Relaxed crystal structures

SbBrCl2 (Pnma), relaxed in r2SCAN+D4:
{"group": "Pnma", "cell": {"a": 8.342, "b": 9.236, "c": 6.425}, "sites": [["Sb", "4c", -0.0117, 0.25, 0.022], ["Br", "4c", 0.0625, 0.25, 0.6416], ["Cl", "8d", 0.1755, 0.0665, 0.125]]}

SOCl2 (Pnma), relaxed in r2SCAN+D4:
{"group": "Pnma", "cell": {"a": 6.252, "b": 8.86, "c": 6.82}, "sites": [["S", "4c", 0.0683, 0.25, -0.0255], ["O", "4c", 0.1046, 0.25, 0.7658], ["Cl", "8d", 0.2513, 0.0739, 0.0945]]}

IBrCl2 (C2/m), relaxed in r2SCAN+D4:
{"group": "C2/m", "cell": {"a": 4.807, "b": 6.765, "c": 7.954, "beta": 90.18}, "sites": [["I", "2a", 0, 0, 0], ["Br", "2c", 0, 0, 0.5], ["Cl", "4i", 0.3099, 0, 0.2628]]}

IBrCl2 (Cm), relaxed in r2SCAN+D4:
{"group": "Cm", "cell": {"a": 4.267, "b": 7.036, "c": 8.563, "beta": 89.04}, "sites": [["I", "2a", 0.15, 0, 0.12], ["Cl", "2a", 0.8573, 0, 0.8872], ["Br", "2a", 0.6442, 0, 0.3838], ["Cl", "2a", 0.3467, 0, 0.6006]]}

(Cl2O)2(Br2) (C2/m), relaxed in r2SCAN+D4:
{"group": "C2/m", "cell": {"a": 7.676, "b": 7.986, "c": 7.096, "beta": 107.24}, "sites": [["Br", "4i", -0.0847, 0, 0.1121], ["O", "4i", -0.2931, 0, 0.3568], ["Cl", "8j", -0.4185, 0.1802, 0.277]]}

(HClO)2(Cl2) (P21/c), relaxed in r2SCAN+D4:
{"group": "P2_1/c", "cell": {"a": 5.59, "b": 4.265, "c": 15.316, "beta": 120.16}, "sites": [["O", "4e", 0.0971, 0.4011, 0.806], ["H", "4e", 0.0057, 0.2198, 0.7591], ["Cl", "4e", 0.44, 0.3267, 0.8507], ["Cl", "4e", 0.0183, 0.1176, 0.9466]]}

(HClO)2(Cl2) (P21/c), relaxed in PBE+D3:
{"group": "P2_1/c", "cell": {"a": 5.539, "b": 4.239, "c": 15.764, "beta": 119.06}, "sites": [["O", "4e", 0.0966, 0.3454, 0.8048], ["H", "4e", 0.0118, 0.1567, 0.7601], ["Cl", "4e", 0.4478, 0.2812, 0.851], ["Cl", "4e", 0.0136, 0.1085, 0.9447]]}

IBrCl2 (P-1), relaxed in r2SCAN+D4:
{"group": "P-1", "cell": {"a": 8.667, "b": 8.872, "c": 4.243, "alpha": 72.44, "beta": 65.54, "gamma": 100.85}, "sites": [["Br", "2i", 0.3772, 0.1793, -0.0021], ["Cl", "2i", 0.112, 0.1894, 0.0184], ["I", "2i", 0.722, 0.1834, -0.0524], ["Cl", "2i", 0.7897, 0.4552, -0.0614]]}

(HClO)2(Cl2) (P21/c), relaxed in r2SCAN+D4:
{"group": "P2_1/c", "cell": {"a": 5.691, "b": 4.277, "c": 13.624, "beta": 104.21}, "sites": [["O", "4e", 0.0164, 0.1214, 0.3052], ["H", "4e", 0.0052, 0.4144, 0.2305], ["Cl", "4e", 0.2367, 0.6719, 0.1507], ["Cl", "4e", 0.3768, 0.385, 0.4469]]}

(HClO)2(Cl2) (P21/c), relaxed in r2SCAN+D4:
{"group": "P2_1/c", "cell": {"a": 12.207, "b": 4.409, "c": 5.766, "beta": 81.79}, "sites": [["O", "4e", 0.0273, 0.0225, 0.1026], ["H", "4e", 0.0061, 0.8366, 0.1927], ["Cl", "4e", 0.2415, 0.0019, 0.1714], ["Cl", "4e", 0.3921, -0.0019, 0.269]]}

(HClO)2(Cl2) (C2), relaxed in r2SCAN+D4:
{"group": "C2", "cell": {"a": 5.774, "b": 4.42, "c": 11.186, "beta": 101.13}, "sites": [["O", "4c", 0.1181, 0, 0.0362], ["H", "4c", 0.1948, 0.8284, 0.0033], ["Cl", "4c", 0.1588, 0.3433, 0.2435], ["Cl", "4c", 0.2107, 0.5974, 0.3944]]}

(Cl2O)2(Br2) (C2), relaxed in r2SCAN+D3:
{"group": "C2", "cell": {"a": 14.26, "b": 4.503, "c": 7.326, "beta": 108.38}, "sites": [["O", "4c", 0.0195, 0, 0.0972], ["Cl", "4c", 0.9638, 0.2775, 0.205], ["Br", "4c", 0.216, 0.0867, 0.2458], ["Cl", "4c", 0.3715, 0.1607, 0.3908]]}

(HClO)2(Cl2) (P21/c), relaxed in r2SCAN+D3:
{"group": "P2_1/c", "cell": {"a": 11.682, "b": 5.603, "c": 4.62, "beta": 100.16}, "sites": [["O", "4e", 0.039, 0.1, 0.0414], ["H", "4e", 0.0317, 0.1861, 0.8539], ["Cl", "4e", 0.2381, 0.0071, 0.4292], ["Cl", "4e", 0.3838, 0.9894, 0.7274]]}

(HClO)2(Cl2) (P21), relaxed in r2SCAN+D3:
{"group": "P2_1", "cell": {"a": 6.045, "b": 4.471, "c": 10.641, "beta": 99.81}, "sites": [["O", "2a", 0.9097, 0.02, 0.0385], ["O", "2a", 0.6767, 0.9894, 0.9813], ["H", "2a", 0.9723, 0.8217, 0.021], ["H", "2a", 0.6046, 0.0075, 1.0563], ["Cl", "2a", 0.9354, 0.3564, 0.2433], ["Cl", "2a", 0.9653, 0.6276, 0.3956], ["Cl", "2a", 0.5837, 0.3494, 0.772], ["Cl", "2a", 0.5275, 0.6016, 0.6134]]}

IBrCl2 (Aem2), relaxed in r2SCAN+D3:
{"group": "Aem2", "cell": {"a": 17.107, "b": 6.965, "c": 4.236}, "sites": [["Br", "4c", 0.065, 0.25, 0], ["Cl", "4c", 0.1753, 0.25, 0.2952], ["I", "4c", 0.309, 0.25, 0.8102], ["Cl", "4c", 0.4268, 0.25, 0.5264]]}

IBrCl2 (Aem2), relaxed in r2SCAN+D4:
{"group": "Aem2", "cell": {"a": 17.153, "b": 7.014, "c": 4.241}, "sites": [["I", "4c", 0.1912, 0.25, 0], ["Br", "4c", 0.435, 0.25, 0.1912], ["Cl", "4c", 0.0736, 0.25, 0.7176], ["Cl", "4c", 0.3249, 0.25, 0.4849]]}
